Relaxed surfaces of NbCrO4 (I41md)

Miller indices refer to the conventional cell with roughly a = 6.6 Å, c = 6.0 Å. A slab's termination, or an adsorbate's site, needn't be the most stable one. Unless it was free, the lattice is the bulk crystal's, which may come from another functional.

A (100) slab with H added as an adsorbate (12 Cr, 1 H, 12 Nb and 48 O atoms), relaxed in RPBE with the first 44 atoms held:
73
Lattice="9.0271 0 0 0.92 8.9811 0 0 0 24.1552" pbc="T T F"
O 6.995 2.239 6.131
O 2.941 6.73 6.131
O 4.989 4.478 6.276
O 0.935 8.969 6.276
Nb 7.978 1.171 7.229
Nb 3.924 5.661 7.229
O 2.588 0.217 7.349
O 4.475 1.938 7.34
O 0.545 2.551 7.284
O 2.376 4.189 7.273
O 7.561 4.707 7.349
O 9.449 6.429 7.34
O 5.518 7.042 7.284
O 7.349 8.68 7.273
Cr 2.485 2.218 7.524
Cr 6.008 3.359 7.48
Cr 7.459 6.708 7.524
Cr 1.954 7.85 7.48
Nb 4.511 0.031 7.672
Nb 9.485 4.522 7.672
O 7.066 2.161 8.789
O 3.012 6.652 8.789
O 5.058 4.404 8.871
O 1.005 8.895 8.871
O 2.485 2.25 9.449
O 7.459 6.74 9.449
O 0.49 4.474 9.542
O 5.463 8.964 9.542
Nb 8.961 0.084 10.828
O 7.029 0.173 10.828
Nb 3.393 1.249 10.828
O 9.057 2.013 10.828
Cr 7.005 2.238 10.828
O 5.007 2.382 10.828
Cr 1.481 3.37 10.828
O 7.071 4.247 10.828
Nb 4.908 4.575 10.828
O 2.976 4.663 10.828
Nb 8.366 5.74 10.828
O 5.003 6.504 10.828
Cr 2.952 6.729 10.828
O 0.953 6.872 10.828
Cr 6.454 7.86 10.828
O 3.017 8.737 10.828
O 0.483 4.468 12.132
O 5.464 8.966 12.132
O 2.49 2.244 12.181
O 7.465 6.737 12.181
O 5.042 4.424 12.832
O 7.07 2.159 12.89
O 3.015 6.653 12.889
O 0.981 8.925 12.851
Nb 4.506 0.012 14.002
Nb 9.488 4.509 14.003
Cr 2.502 2.212 14.205
Cr 5.977 3.383 14.221
Cr 7.481 6.706 14.208
Cr 1.989 7.802 14.158
O 2.603 0.186 14.329
Nb 7.92 1.231 14.346
O 7.57 4.68 14.338
O 9.489 6.408 14.346
O 4.511 1.923 14.356
O 0.523 2.521 14.422
O 2.375 4.2 14.438
O 5.52 7.048 14.437
O 7.384 8.713 14.421
Nb 3.936 5.648 14.453
O 4.99 4.476 15.441
O 2.947 6.734 15.544
O 0.969 8.924 15.501
O 7.023 2.218 15.557
H 1.128 8.8 16.447

A (100) slab (12 Cr, 12 Nb and 48 O atoms), relaxed in RPBE with the first 44 atoms held:
72
Lattice="9.0271 0 0 0.92 8.9811 0 0 0 24.1552" pbc="T T F"
O 6.995 2.239 6.131
O 2.941 6.73 6.131
O 4.989 4.478 6.276
O 0.935 8.969 6.276
Nb 7.978 1.171 7.229
Nb 3.924 5.661 7.229
O 2.588 0.217 7.349
O 4.475 1.938 7.34
O 0.545 2.551 7.284
O 2.376 4.189 7.273
O 7.561 4.707 7.349
O 9.449 6.429 7.34
O 5.518 7.042 7.284
O 7.349 8.68 7.273
Cr 2.485 2.218 7.524
Cr 6.008 3.359 7.48
Cr 7.459 6.708 7.524
Cr 1.954 7.85 7.48
Nb 4.511 0.031 7.672
Nb 9.485 4.522 7.672
O 7.066 2.161 8.789
O 3.012 6.652 8.789
O 5.058 4.404 8.871
O 1.005 8.895 8.871
O 2.485 2.25 9.449
O 7.459 6.74 9.449
O 0.49 4.474 9.542
O 5.463 8.964 9.542
Nb 8.961 0.084 10.828
O 7.029 0.173 10.828
Nb 3.393 1.249 10.828
O 9.057 2.013 10.828
Cr 7.005 2.238 10.828
O 5.007 2.382 10.828
Cr 1.481 3.37 10.828
O 7.071 4.247 10.828
Nb 4.908 4.575 10.828
O 2.976 4.663 10.828
Nb 8.366 5.74 10.828
O 5.003 6.504 10.828
Cr 2.952 6.729 10.828
O 0.953 6.872 10.828
Cr 6.454 7.86 10.828
O 3.017 8.737 10.828
O 0.488 4.472 12.113
O 5.463 8.963 12.113
O 2.485 2.25 12.206
O 7.458 6.74 12.206
O 5.059 4.404 12.783
O 1.004 8.895 12.784
O 7.067 2.162 12.866
O 3.014 6.652 12.865
Nb 4.507 0.028 13.983
Nb 9.481 4.519 13.984
Cr 2.486 2.22 14.132
Cr 7.459 6.711 14.131
Cr 6.006 3.359 14.174
Cr 1.952 7.85 14.175
O 2.586 0.218 14.306
O 4.476 1.937 14.315
O 7.56 4.709 14.306
O 9.449 6.428 14.314
Nb 7.976 1.17 14.426
O 0.546 2.552 14.375
O 2.376 4.191 14.379
Nb 3.922 5.66 14.426
O 5.519 7.041 14.372
O 7.348 8.681 14.384
O 4.987 4.477 15.379
O 0.934 8.968 15.38
O 6.995 2.241 15.524
O 2.941 6.731 15.523
